Relaxed structures: CdNb on amorphous Al2O3

The learned potential PET-MAD made the oxide and the electrode by melting and quenching. DFT then relaxed the atoms toward forces of 0.1 eV/Å.

A periodic stack of oxide and electrode (Al58Cd31Nb30O87), relaxed in r2SCAN:
206
Lattice="10.5 0 0 0 10.5 0 0 0 28.7342" pbc="T T T"
O 8.824 2.365 0.176
O 0.722 6.667 0.302
Al 1.467 2.991 0.391
O 8.716 8.281 0.364
O 8.944 5.773 0.465
O 6.291 6.621 0.47
Al 8.365 10.094 0.507
O 4.28 10.163 0.529
O 3.269 2.516 0.622
Al 4.587 1.303 0.778
O 0.091 3.957 1.087
O 1.72 9.392 1.063
Al 5.019 5.633 1.193
Al 7.332 7.721 1.312
O 0.929 1.464 1.397
O 3.398 6.255 1.468
O 6.889 9.357 1.548
Al 10.348 5.622 1.677
Al 9.101 2.304 1.945
O 8.519 0.597 2
O 5.787 1.408 2.054
O 7.766 3.445 2.479
O 5.665 4.928 2.635
Al 6.864 0.081 2.799
Al 1.99 9.47 2.775
O 1.031 6.253 2.857
O 7.268 6.986 2.914
Al 7.559 5.14 3.149
Al 2.726 6.428 3.083
Al 0.976 1.294 3.18
Al 6.369 2.608 3.207
O 9.309 5.535 3.253
O 2.692 0.488 3.405
O 10.155 2.478 3.381
O 0.396 10.048 3.444
O 2.716 8.121 3.698
O 3.166 5.124 4.129
O 6.012 9.437 4.092
O 7.178 1.289 4.16
O 5.035 3.023 4.228
Al 6.476 7.718 4.283
Al 4.978 4.846 4.398
Al 0.061 6.162 4.352
O 7.011 4.714 4.798
O 5.178 6.648 4.791
O 1.394 1.969 4.994
Al 0.027 3.094 5.013
Al 0.091 9.494 5.078
Al 2.615 0.757 5.185
O 0.373 7.73 5.157
O 0.679 4.75 5.265
Al 2.429 8.214 5.53
O 7.552 7.708 5.679
Al 5.293 10.049 5.652
O 4.238 1.011 5.845
Al 7.837 1.285 5.801
O 1.723 9.829 5.802
O 9.182 10.259 5.8
O 9.024 2.741 5.883
Al 2.524 4.873 5.909
Al 4.967 2.68 5.967
O 4.177 8.753 6.1
Al 7.718 3.955 6.23
O 4.307 4.324 6.191
O 2.794 6.654 6.301
Al 4.553 7.013 6.438
O 6.637 2.561 6.529
O 6.786 10.392 6.543
Al 8.052 9.156 6.591
Al 7.4 6.773 7.316
O 8.117 5.19 7.368
O 5.702 6.666 7.64
O 8.198 8.193 8.019
Cd 1.933 4.012 8.606
Cd 4.831 4.798 9.168
Cd 8.217 4.517 9.646
Cd 7.384 9.574 9.574
Cd 9.409 1.267 9.902
Cd 0.276 6.456 9.974
Cd 5.7 2.227 10.184
Cd 2.44 1.628 10.671
Cd 3.118 6.278 10.818
Cd 4.675 10.116 11.123
Cd 0.321 3.706 11.245
Cd 9.573 8.754 11.521
Cd 1.886 8.881 11.487
Cd 6.685 7.938 11.811
Nb 7.414 0.382 12.027
Nb 8.097 2.89 11.966
Cd 5.767 5.057 12.074
Nb 8.763 5.725 12.517
Nb 10.434 1.055 12.731
Cd 2.672 4.077 12.772
Nb 0.709 6.588 12.892
Cd 2.897 0.183 13.3
Cd 5.356 2.163 13.33
Nb 3.8 7.378 13.596
Nb 5.839 9.657 14.138
Nb 10.3 3.569 14.277
Nb 8.803 9.067 14.303
Nb 6.562 6.783 14.37
Nb 8.119 1.264 14.466
Nb 7.484 4.051 14.517
Nb 1.345 8.368 14.833
Nb 4.639 4.739 14.864
Nb 2.85 2.415 15.171
Nb 9.398 6.583 15.186
Nb 0.599 0.626 15.275
Nb 1.89 5.349 15.276
Nb 3.855 9.908 15.851
Nb 5.817 2.465 16.261
Nb 3.917 7.187 16.315
Nb 6.713 8.057 16.591
Nb 6.719 0.081 16.694
Nb 9.695 4.746 16.874
Nb 6.783 5.116 16.915
Nb 9.51 9.67 16.911
Nb 0.877 2.554 16.971
Nb 8.656 2.322 17.059
Nb 1.044 6.757 17.404
Nb 1.917 9.338 17.439
Cd 3.612 4.401 17.543
Cd 3.578 1.472 17.956
Cd 8.719 6.995 18.317
Cd 4.81 9.338 18.676
Cd 6.301 2.06 19.1
Cd 5.716 6.52 19.214
Cd 10.263 1.053 19.263
Cd 1.161 4.431 19.291
Cd 7.755 9.69 19.309
Cd 8.475 4.113 19.445
Cd 2.985 7.195 19.467
Cd 0.137 8.645 19.659
Cd 2.395 10.451 20.186
O 5.982 1.573 21.309
O 2.16 5.817 21.452
O 9.903 7.454 21.489
O 8.09 4.588 21.614
Al 6.577 5.491 21.78
O 6.903 7.283 22.032
O 5.12 4.329 22.072
Al 0.756 6.611 22.194
O 8.028 9.718 22.201
Al 6.768 0.351 22.324
Al 3.589 5.271 22.319
Al 8.539 8.073 22.395
Al 5.718 2.711 22.612
Al 5.596 8.074 22.977
O 5.297 9.859 23.027
O 4.201 6.863 23.099
Al 8.731 4.68 23.249
O 10.464 5.316 23.231
O 7.063 1.686 23.529
O 1.422 7.644 23.495
O 2.8 4.394 23.707
O 6.939 5.178 23.73
O 4.502 2.135 23.796
O 9.058 7.594 24.085
Al 4.417 0.354 24.208
O 9.12 3.427 24.314
Al 2.881 7.03 24.447
Al 1.128 4.72 24.457
O 6.364 7.787 24.55
O 2.75 0.733 24.732
Al 2.972 2.729 24.656
Al 8.168 2.14 24.845
Al 5.978 6.082 24.901
Al 0.19 7.562 24.964
O 1.284 3.092 25.119
O 3.258 8.594 25.336
O 1.46 6.213 25.402
Al 7.974 7.663 25.54
O 0.43 9.335 25.492
O 4.33 6.251 25.587
Al 2.088 9.915 25.7
O 5.312 0.351 25.768
O 9.493 1.304 25.776
O 7.988 9.406 26.012
O 7.022 2.402 26.163
O 3.888 3.026 26.21
Al 5.328 2.031 26.276
O 7.057 6.208 26.332
Al 0.1 2.654 26.353
Al 9.571 10.139 26.375
O 9.574 7.326 26.505
Al 4.278 7.722 26.564
Al 6.464 9.905 26.805
O 9.946 4.115 26.955
O 5.606 8.512 27.224
O 2.166 10.148 27.433
O 1.026 1.971 27.709
Al 6.545 5.508 27.839
O 3.149 7.561 27.925
O 7.25 0.405 28.042
Al 7.27 2.258 28.009
Al 3.817 3.542 27.954
O 5.374 2.177 28.086
O 7.361 4.055 28.149
O 9.891 10.255 28.124
O 2.291 4.467 28.247
Al 9.711 7.105 28.231
O 4.879 4.909 28.296
Al 9.152 4.104 28.469
Al 3.044 9.205 28.646
Al 0.963 0.376 28.656
Al 2.346 6.166 28.673

A periodic stack of oxide and electrode (Al58Cd31Nb30O87), relaxed in r2SCAN:
206
Lattice="10.5 0 0 0 10.5 0 0 0 27.8636" pbc="T T T"
O 10.39 0.696 0.093
O 7.623 2.267 0.316
O 2.869 1.563 0.431
O 7.292 7.354 0.466
O 2.667 9.619 0.67
Al 2.621 7.736 0.757
Al 8.732 0.966 0.871
O 4.526 7.804 1.018
Al 0.797 9.749 0.958
O 5.554 3.409 1.078
Al 7.369 3.982 1.11
O 0.701 2.959 1.258
Al 1.825 4.448 1.325
O 2.69 6.12 1.548
O 1.017 8.074 1.715
Al 2.914 0.554 1.855
O 0.301 5.192 2.015
O 6.956 5.425 2.224
Al 7.618 7.037 2.216
O 1.295 0.243 2.51
O 9.07 0.517 2.494
Al 4.526 3.128 2.488
O 8.378 3.544 2.488
Al 10.117 3.611 2.479
O 3 4.005 2.711
Al 0.4 6.781 2.739
Al 4.883 8.058 2.722
O 4.137 1.401 2.925
O 6.605 8.243 3.032
O 9.174 7.171 3.077
Al 3.077 5.718 3.205
Al 10.431 0.794 3.532
O 4.488 6.606 3.706
O 4.113 9.345 3.658
O 5.443 3.797 3.846
Al 7.234 4.398 3.785
O 10.444 2.567 3.889
O 1.658 6.381 4.012
Al 4.744 0.603 4.437
O 6.505 0.138 4.54
O 9.538 5.053 4.625
Al 6.817 8.938 4.682
O 7.161 5.971 4.799
Al 8.89 6.678 4.883
O 7.774 3.099 4.978
O 10.374 0.025 5.149
Al 9.502 3.433 5.168
Al 5.492 6.363 5.245
O 8.277 8.403 5.401
Al 3.784 8.798 5.428
Al 7.122 1.555 5.527
Al 4.62 3.532 5.515
O 5.478 8.13 5.613
O 5.391 1.948 5.663
O 3.708 0.012 5.803
O 3.017 2.799 5.835
Al 1.472 6.542 5.809
O 10.399 7.369 5.75
Al 9.833 9.029 6.023
O 4.748 5.121 6.133
O 2.655 7.783 6.192
O 8.333 1.034 6.636
O 10.298 2.846 6.571
O 1.559 5.035 6.657
Al 10.208 0.986 6.809
Al 1.533 3.294 6.765
Al 3.279 1.307 6.952
O 1.512 1.381 7.287
O 10.112 9.783 7.582
Cd 7.389 0.833 8.683
Cd 6.472 8.464 8.716
Cd 2.628 8.242 8.774
Cd 2.956 5.284 8.915
Cd 3.998 2.704 9.181
Cd 10.434 6.383 9.342
Cd 5.911 4.923 9.633
Cd 4.623 10.384 9.637
Cd 1.588 1.015 9.675
Nb 10.075 9.404 9.73
Cd 9.41 1.988 10.356
Cd 7.803 6.863 10.498
Cd 1.302 3.612 11.023
Nb 4.77 7.465 10.982
Cd 6.053 2.31 11.103
Nb 7.903 9.924 11.075
Nb 2.021 6.751 11.292
Nb 2.45 9.364 11.524
Nb 3.353 1.452 11.92
Nb 3.957 4.471 11.91
Cd 9.336 4.781 11.892
Nb 10.029 7.91 12.038
Nb 0.48 0.547 12.538
Nb 5.493 10.053 12.587
Nb 6.24 5.365 12.713
Cd 8.078 1.899 12.922
Nb 7.032 7.898 13.266
Nb 4.062 7.353 13.441
Nb 1.544 5.652 13.574
Nb 2.263 2.826 13.799
Nb 8.913 9.674 13.855
Nb 5.144 1.988 13.975
Nb 1.259 8.431 13.983
Nb 3.107 10.366 14.317
Nb 9.16 6.477 14.374
Cd 9.995 3.342 14.51
Nb 4.263 4.636 14.857
Cd 7.314 3.992 15.038
Nb 0.604 0.544 15.341
Nb 5.606 9.339 15.325
Nb 6.103 6.544 15.629
Cd 7.732 1.117 15.663
Nb 1.609 4.842 15.982
Nb 3.083 7.409 15.98
Nb 8.115 8.54 16.292
Cd 3.049 2.203 16.441
Nb 0.166 7.988 16.483
Nb 9.297 5.499 16.783
Cd 5.677 2.998 17.07
Cd 3.535 10.087 17.326
Cd 0.297 2.744 17.551
Cd 3.984 5.273 17.766
Cd 9.572 0.042 17.924
Cd 6.398 0.236 18.047
Cd 5.511 7.98 18.068
Cd 1.275 6.074 18.52
Cd 8.114 2.623 18.55
Cd 6.786 5.371 18.578
Nb 8.913 7.55 18.725
Cd 1.501 8.876 18.893
Cd 9.491 4.926 19.848
Al 3.805 0.367 20.717
O 8.299 8.385 20.729
O 5.111 1.635 20.78
O 2.521 9.669 20.803
O 8 0.724 21.012
O 10.443 0.557 21.327
O 2.736 1.81 21.322
O 0.007 3.304 21.262
O 5.177 4.294 21.252
Al 9.347 1.96 21.385
O 5.184 9.818 21.53
Al 9.088 9.767 21.48
Al 6.349 0.721 21.615
Al 4.201 2.93 21.649
Al 8.031 6.86 21.631
O 6.13 6.995 21.921
Al 1.221 10 21.882
Al 1.544 2.954 22.004
O 0.096 8.679 22.142
O 2.764 4.191 22.306
O 7.764 5.019 22.341
Al 6.012 5.27 22.322
Al 5.22 8.381 22.524
O 8.879 2.344 23.125
O 8.702 9.905 23.237
O 6.574 1.225 23.257
O 8.536 7.274 23.344
O 4.447 2.71 23.518
Al 8.695 4.078 23.496
O 3.757 8.369 23.602
O 1.653 10.309 23.61
Al 9.797 8.486 23.734
O 1.212 2.534 23.751
Al 3.734 4.297 23.768
O 5.269 5.207 23.995
O 6.128 8.757 24.017
Al 8.222 0.899 24.101
O 10.114 4.729 24.346
Al 2.267 8.847 24.402
Al 5.557 1.785 24.616
Al 7.476 7.851 24.637
Al 0.968 1.057 24.675
O 0.787 7.937 24.693
Al 1.036 3.886 24.864
Al 4.701 9.218 25.047
O 7.811 4.143 25.06
O 2.608 4.745 25.071
O 4.524 0.493 25.24
O 9.836 0.615 25.194
O 8.796 8.621 25.536
O 7.113 0.913 25.567
Al 6.172 4.869 25.553
O 7.042 6.551 25.79
O 3.076 9.226 25.922
O 5.563 3.152 26.009
O 1.931 1.291 26.11
Al 9.293 4.431 26.108
O 0.197 3.328 26.366
Al 0.607 7.419 26.384
O 5.72 8.79 26.52
O 9.872 6.184 26.603
Al 9.517 9.999 26.577
Al 3.121 5.368 26.704
Al 3.39 0.41 26.812
O 4.861 5.824 26.78
Al 6.567 10.327 26.85
O 2.184 6.884 27.026
Al 8.237 6.54 27.107
O 0.222 8.87 27.284
O 8.082 4.799 27.547
Al 5.608 7.325 27.516
Al 1.308 2.307 27.552
Al 5.903 2.335 27.565
O 2.427 4.063 27.604
O 5.248 0.707 27.663
O 8.089 10.136 27.706

A periodic stack of oxide and electrode (Al58Cd31Nb30O87), relaxed in r2SCAN:
206
Lattice="10.5 0 0 0 10.5 0 0 0 28.5434" pbc="T T T"
O 8.546 8.044 0.017
O 0.424 10.145 0.255
O 6.236 10.207 0.348
O 8.44 1.45 0.458
O 5.956 7.072 0.453
Al 6.863 8.543 0.646
Al 6.717 5.521 0.681
Al 9.641 6.83 0.749
Al 9.954 0.792 1.038
Al 3.692 5.667 1.399
Al 2.541 1.147 1.461
O 5.259 4.697 1.49
Al 2.127 8.396 1.499
O 8.283 5.982 1.612
Al 7.3 0.547 1.744
O 0.645 7.258 1.754
O 0.833 1.566 2.05
O 3.488 2.462 2.151
O 6.279 1.817 2.319
O 3.418 7.298 2.269
O 7.126 9.204 2.329
O 2.569 10.013 2.259
O 2.39 4.872 2.392
Al 5.211 3.133 2.51
O 9.067 0.401 2.563
Al 1.184 6.025 3.036
Al 8.421 5.594 3.305
Al 10.369 1.008 3.537
Al 2.735 3.373 3.513
O 10.174 5.192 3.481
O 7.399 4.279 3.792
Al 7.014 8.555 3.935
O 4.41 3.864 3.984
Al 2.513 10.388 4.011
O 8.227 7.188 4.144
Al 3.743 7.435 4.11
O 1.854 7.032 4.338
O 5.597 7.542 4.292
O 0.777 10.214 4.43
O 2.809 1.573 4.482
O 9.958 2.326 4.568
O 3.524 9.165 4.734
O 1.638 4.083 4.757
Al 10.349 4.056 4.916
O 7.052 9.818 5.249
Al 7.457 4.013 5.52
O 3.976 6.224 5.54
O 5.481 1.922 5.634
Al 4.498 4.514 5.599
O 8.965 5.06 5.758
Al 8.746 6.85 5.821
Al 3.814 1.772 5.981
Al 5.645 6.84 6.011
O 10.193 7.812 6.008
Al 6.834 1.009 6.141
O 6.105 5.006 6.15
Al 1.382 7.077 6.067
Al 0.351 9.495 6.058
O 7.982 2.412 6.23
Al 9.71 1.93 6.374
O 3.439 3.443 6.583
Al 1.79 4.089 6.621
Al 3.553 9.284 6.552
O 0.266 3.255 6.734
O 7.308 7.431 6.664
O 1.879 8.686 6.694
O 9.973 0.279 6.754
O 5.02 8.369 6.919
Al 6.675 9.091 6.936
O 3.379 0.442 7.009
O 1.478 5.705 7.029
O 6.831 0.134 7.656
Cd 2.167 0.961 9.049
Cd 8.069 1.921 9.698
Cd 10.014 10.171 9.709
Cd 3.795 5.967 9.786
Cd 1.591 7.983 9.777
Cd 6.096 4.043 9.887
Cd 0.931 4.881 10.462
Cd 9.38 6.928 10.537
Cd 3.313 3.062 10.644
Cd 5.315 0.821 10.847
Cd 7.449 9.109 10.774
Nb 0.497 1.927 11.448
Cd 4.833 8.248 11.579
Cd 2.72 10.129 11.63
Nb 8.91 3.86 11.742
Cd 6.862 6.119 11.674
Nb 8.543 0.824 12.414
Cd 2.189 6.947 12.415
Nb 0.057 9.106 12.444
Nb 6.519 2.877 12.681
Cd 4.303 4.909 12.671
Nb 1.514 3.792 13.174
Nb 10.007 5.957 13.29
Nb 3.76 1.796 13.407
Nb 8.168 8.171 13.466
Nb 6.072 10.313 13.526
Nb 1.089 0.688 13.96
Nb 9.509 2.796 14.196
Cd 5.406 7.169 14.165
Nb 7.506 4.923 14.278
Nb 3.212 9.133 14.326
Nb 0.566 8.075 14.898
Nb 9.051 10.174 14.99
Cd 2.655 5.962 15.069
Nb 6.911 1.825 15.179
Cd 4.819 3.812 15.299
Nb 1.956 2.803 15.593
Nb 4.053 0.763 15.801
Nb 10.351 4.909 15.768
Nb 8.439 7.091 15.905
Nb 6.362 9.202 15.991
Nb 7.91 3.922 16.648
Nb 9.947 1.659 16.658
Nb 1.408 10.1 16.711
Cd 5.768 6.11 16.783
Nb 3.602 8.245 16.772
Cd 3.077 4.721 17.598
Cd 1.095 6.947 17.612
Nb 7.623 0.551 17.81
Nb 9.444 9.037 17.752
Cd 5.379 2.685 17.967
Cd 2.493 1.817 18.387
Nb 6.896 8.36 18.378
Cd 0.41 3.81 18.47
Cd 4.749 10.376 18.548
Cd 9.038 6.102 18.63
Nb 10.117 0.855 19.161
Cd 8.271 3.045 19.284
Cd 4.012 6.904 19.292
Cd 2.021 9.226 19.331
Cd 6.422 5.213 19.503
Al 8.525 9.211 21.041
O 9.645 0.244 21.242
Al 8.228 1.489 21.538
O 10.166 8.404 21.529
O 3.154 6.164 21.62
O 2.328 9.222 21.612
O 6.892 2.755 21.817
O 6.623 5.389 21.821
O 7.279 10.43 21.803
O 4.673 0.8 21.883
O 1.312 1.273 21.975
O 5.095 8.261 21.974
O 3.605 3.058 22.05
Al 0.664 9.865 22.051
Al 3.284 7.836 22.215
Al 3.015 1.282 22.322
Al 5.287 2.457 22.325
O 7.883 7.888 22.302
O 9.194 2.757 22.434
Al 6.354 6.999 22.434
Al 5.691 9.926 22.408
Al 2.91 4.664 22.519
Al 7.839 4.211 22.636
Al 9.506 7.192 22.59
O 9.257 5.436 22.715
Al 0.38 2.551 22.816
O 1.201 4.186 22.951
O 0.694 9.668 23.817
Al 0.083 5.235 23.911
O 0.249 6.995 23.909
O 3.009 7.619 23.946
O 2.986 0.848 24.048
O 5.322 2.406 24.095
O 3.696 4.895 24.102
O 5.92 6.875 24.163
O 5.462 10.011 24.151
O 7.409 4.356 24.335
O 0.451 1.988 24.481
Al 4.215 6.517 24.838
Al 1.377 8.106 24.813
Al 1.442 0.411 24.88
Al 4.543 0.984 24.937
Al 4.668 3.739 25.118
Al 6.816 5.694 25.22
O 10.467 4.627 25.565
Al 5.62 9.083 25.695
O 2.035 9.448 25.867
O 3.818 2.465 25.997
O 5.282 5.165 25.954
Al 0.249 2.798 26.067
O 2.01 6.646 26.149
O 8.221 6.293 26.185
O 4.497 7.747 26.204
O 7.205 8.847 26.273
O 4.844 0.027 26.433
O 10.29 8.472 26.472
O 1.198 1.2 26.602
Al 8.619 8.016 26.721
O 9.189 3.011 26.895
Al 9.081 4.867 26.907
Al 2.605 2.142 27.164
O 1.587 3.593 27.231
Al 1.445 5.365 27.276
Al 3.186 7.385 27.289
Al 1.021 9.456 27.321
O 6.14 2.215 27.635
Al 5.221 0.811 27.942
Al 7.751 2.676 27.909
O 10.309 5.713 28.036
O 7.646 4.482 28.118
O 2.954 5.903 28.342
O 2.359 8.544 28.318
O 3.389 1.186 28.443

A periodic stack of oxide and electrode (Al58Cd31Nb30O87), relaxed in r2SCAN:
206
Lattice="10.5 0 0 0 10.5 0 0 0 28.2017" pbc="T T T"
O 8.122 3.148 0.115
O 9.104 5.727 0.13
O 8.452 0.454 0.279
Al 5.091 5.268 0.481
O 5.483 3.457 0.599
O 6.068 6.704 0.704
Al 7.896 7.005 0.65
O 3.805 8.661 0.672
O 3.361 5.341 0.902
Al 5.627 8.525 1.128
Al 2.282 7.674 1.21
O 4.557 0.861 1.278
Al 0.786 2.222 1.398
O 0.898 6.37 1.372
O 7.44 8.68 1.408
Al 2.939 10.338 1.375
Al 7.027 3.245 1.553
O 1.67 3.603 1.882
Al 8.635 0.731 1.956
O 2.068 1.203 2.096
O 1.705 9.173 2.071
O 7.066 1.574 2.339
O 8.657 6.771 2.265
O 9.852 1.97 2.407
Al 2.299 5.206 2.437
O 9.513 9.843 2.525
O 6.895 4.584 2.615
O 5.39 9.434 2.726
Al 10.271 6.336 2.793
O 2.936 6.936 2.792
Al 5.507 0.744 2.885
Al 8.501 8.454 2.866
Al 2.746 2.572 3.135
O 3.457 4.217 3.464
Al 0.632 9.326 3.549
O 4.266 1.73 3.748
O 0.832 5.289 3.701
O 10.148 7.822 3.822
O 5.562 6.992 3.936
Al 6.775 5.62 4.049
Al 10.338 1.747 4.094
Al 3.777 7.246 4.306
O 1.481 2.301 4.395
Al 5.973 8.861 4.36
O 7.744 8.594 4.471
O 0.004 0.1 4.662
O 6.159 0.324 4.684
O 1.822 8.765 4.914
O 8.922 2.264 5.026
O 8.222 6.029 4.961
Al 4.056 4.529 5.092
O 5.801 4.666 5.254
O 4.393 8.699 5.254
Al 1.22 5.319 5.418
O 3.001 5.95 5.394
Al 9.104 7.468 5.364
Al 4.576 1.704 5.53
Al 7.388 1.271 5.639
O 3.517 3.147 6.011
Al 3.046 9.521 6.023
O 0.242 6.551 6.134
O 3.185 0.748 6.163
Al 1.909 2.271 6.168
O 6.099 2.305 6.279
O 0.795 3.847 6.302
Al 9.848 0.029 6.357
Al 0.986 8.085 6.427
O 9.864 8.772 6.486
Al 9.736 2.951 6.553
O 8.257 0.424 6.809
Al 6.597 4.002 6.766
O 0.343 1.486 6.859
O 8.326 3.764 7.114
O 2.244 8.769 7.4
Cd 8.916 5.341 8.63
Cd 5.745 5.802 8.568
Cd 5.716 8.653 9.055
Cd 3.807 3.766 9.633
Cd 2.804 8.94 9.605
Cd 1.057 3.169 9.704
Cd 0.086 7.276 10.097
Cd 5.575 1.391 10.647
Cd 8.949 1.982 10.703
Cd 6.678 4.024 10.699
Cd 7.578 7.029 10.761
Cd 7.702 9.901 11.065
Cd 0.157 10.187 11.166
Nb 9.433 4.768 11.366
Nb 4.739 6.422 11.358
Cd 1.899 5.339 11.633
Cd 2.881 0.812 11.692
Nb 4.933 9.199 11.742
Cd 2.173 8.101 12.297
Nb 4.399 3.733 12.525
Nb 0.724 2.675 12.592
Nb 9.639 7.849 12.76
Nb 7.84 3.017 13.277
Nb 7.075 5.576 13.288
Nb 5.759 0.861 13.546
Nb 6.672 8.289 13.466
Nb 8.768 0.253 13.674
Nb 9.955 5.224 13.793
Nb 4.233 6.552 13.83
Nb 0.912 10.229 14.009
Nb 2.956 1.855 14.369
Nb 2.234 4.489 14.401
Nb 3.741 9.634 14.389
Nb 10.451 2.475 15.047
Nb 5.235 3.773 15.075
Nb 1.352 7.599 15.122
Nb 8.872 7.74 15.167
Nb 6.533 9.817 15.695
Nb 8.188 4.362 15.768
Nb 7.39 1.849 15.875
Cd 6.185 6.625 16.067
Nb 0.364 5.306 16.304
Nb 3.27 6.026 16.359
Nb 9.475 10.356 16.385
Nb 1.666 0.433 16.566
Nb 4.574 1.189 16.555
Nb 2.499 3.238 16.973
Cd 3.719 8.828 17.09
Cd 9.924 2.651 17.759
Cd 5.989 3.697 17.811
Cd 0.648 7.969 17.897
Cd 7.949 8.361 18.018
Cd 8.585 5.64 18.323
Cd 7.258 0.717 18.509
Cd 1.223 4.955 19.03
Cd 3.072 1.379 19.134
Cd 10.255 10.435 19.117
Cd 5.945 6.466 19.336
Cd 5.319 9.348 19.404
Cd 3.913 4.335 19.487
Cd 3.081 7.254 19.47
O 9.911 5.701 20.42
Al 0.305 7.159 21.169
O 0.32 0.416 21.253
O 3.116 0.604 21.332
Al 9.369 4.548 21.596
O 8.143 1.61 21.693
O 7.615 4.192 21.708
O 1.765 8.307 21.724
Al 1.734 10.074 21.79
O 0.031 3.254 21.986
O 9.552 8.042 21.988
Al 9.809 1.555 22.059
O 5.206 2.86 22.208
O 1.33 5.941 22.224
Al 3.779 1.801 22.382
Al 6.954 2.631 22.375
O 6.779 7.215 22.623
Al 1.378 4.227 22.749
O 2.877 3.314 22.799
Al 7.41 5.573 22.815
Al 2.425 7.18 23.053
Al 8.236 8.292 23.055
O 9.153 5.44 23.154
Al 4.445 4.221 23.282
O 3.844 5.947 23.316
O 3.947 8.388 23.294
Al 5.223 7.161 23.565
O 1.895 10.375 23.581
O 7.527 9.725 23.662
O 9.765 1.072 23.817
O 6.095 4.97 23.756
O 4.312 0.91 23.904
O 6.896 1.992 24.148
Al 3.528 9.848 24.131
O 0.853 4.655 24.348
Al 8.083 0.652 24.391
Al 10.246 6.255 24.434
O 8.743 7.425 24.576
O 1.31 7.46 24.574
Al 0.742 0.68 24.656
Al 5.303 1.903 25.021
O 4.675 3.548 24.991
O 5.838 7.025 25.238
O 1.329 2.151 25.506
Al 5.59 5.128 25.57
Al 0.504 3.796 25.803
Al 7.566 7.034 25.822
O 3.403 9.196 25.781
Al 1.659 8.542 26.026
O 9.916 5.707 26.111
O 0.877 10.167 26.069
O 8.19 0.502 26.164
O 9.399 3.153 26.222
O 7.218 5.277 26.339
O 5.02 1.155 26.626
Al 1.712 1.306 27.045
O 4.475 5.153 26.97
Al 8.619 4.521 27.102
O 1.297 4.656 27.206
O 8.051 7.994 27.227
Al 4.266 9.87 27.202
Al 8.976 1.773 27.358
O 1.445 7.593 27.521
Al 7.643 9.748 27.471
Al 2.949 4.423 27.622
O 2.994 2.665 27.651
Al 0.319 6.135 27.725
O 5.894 9.444 27.72
O 2.758 0.14 27.825
O 0.273 1.739 28.006
Al 4.571 2.036 28.148
